Relaxed surfaces of MgAsIn (P21/m)

Miller indices refer to the conventional cell with roughly a = 4.7 Å, b = 4.5 Å, c = 7.1 Å, beta = 106.0°. A slab's termination, or an adsorbate's site, needn't be the most stable one. Unless it was free, the lattice is the bulk crystal's, which may come from another functional.

A (001) slab (4 As, 4 In and 4 Mg atoms), relaxed in r2SCAN:
12
Lattice="4.5585 0 0 0 4.8441 0 0 0 26.5625" pbc="T T F"
In 1.14 4.252 6.784
As 3.419 3.649 8.622
Mg 3.419 1.218 9.835
Mg 1.14 3.664 10.173
As 1.14 1.253 11.32
In 3.419 2.767 12.822
In 1.14 4.654 13.74
As 3.419 1.324 15.243
Mg 3.419 3.757 16.39
Mg 1.14 1.359 16.728
As 1.14 3.772 17.941
In 3.419 3.169 19.778

A (012) slab (10 As, 10 In and 10 Mg atoms), relaxed in r2SCAN:
30
Lattice="4.8441 0 0 -2.267 11.2352 0 0 0 26.1145" pbc="T T F"
In 3.159 4.484 7.029
As -1.114 7.271 7.344
Mg -1.076 9.867 7.635
In 0.248 2.178 8.026
As 1.353 10.798 8.06
Mg 1.308 7.928 8.236
Mg -1.116 6.506 9.874
In 2.209 0.984 10.03
As 3.633 3.773 10.046
In 2.714 9.914 10.64
As 1.304 7.184 10.878
Mg 1.214 4.484 10.991
As 3.584 0.177 12.557
Mg 3.685 2.888 12.561
In -0.212 8.633 12.742
In 2.789 6.301 13.372
Mg 1.159 0.811 13.553
As 1.26 3.522 13.558
Mg 1.363 10.451 15.124
As 1.273 7.75 15.236
In -0.137 5.02 15.474
In 2.635 2.715 16.084
As -1.056 11.162 16.068
Mg -1.151 8.428 16.241
Mg 1.269 7.006 17.878
In -0.248 1.521 18.088
As 1.224 4.137 18.054
Mg 3.653 5.067 18.48
As -1.153 7.664 18.77
In -0.582 10.451 19.085

A (10-2) slab (10 As, 10 In and 10 Mg atoms), relaxed in r2SCAN:
30
Lattice="4.5585 0 0 0 9.9088 0 0 0 28.9311" pbc="T T F"
In 3.419 8.898 7.074
Mg 1.14 3.325 7.69
As 1.14 0.731 7.919
As 3.419 4.43 8.14
In 1.14 6.635 8.118
Mg 3.419 1.805 9.055
Mg 1.14 9.768 10.455
In 3.419 4.95 10.865
As 1.14 7.129 10.978
As 3.419 0.836 11.523
In 1.14 2.995 11.606
Mg 3.419 8.098 12.077
Mg 1.14 6.078 13.502
In 3.419 1.381 14.274
As 1.14 3.513 14.348
As 3.419 7.099 14.583
In 1.14 9.231 14.657
Mg 3.419 4.534 15.429
Mg 1.14 2.514 16.854
In 3.419 7.617 17.325
As 1.14 9.776 17.408
As 3.419 3.483 17.953
In 1.14 5.662 18.066
Mg 3.419 0.844 18.476
Mg 1.14 8.807 19.876
In 3.419 3.977 20.813
As 1.14 6.182 20.791
As 3.419 9.881 21.012
Mg 3.419 7.287 21.242
In 1.14 1.714 21.857
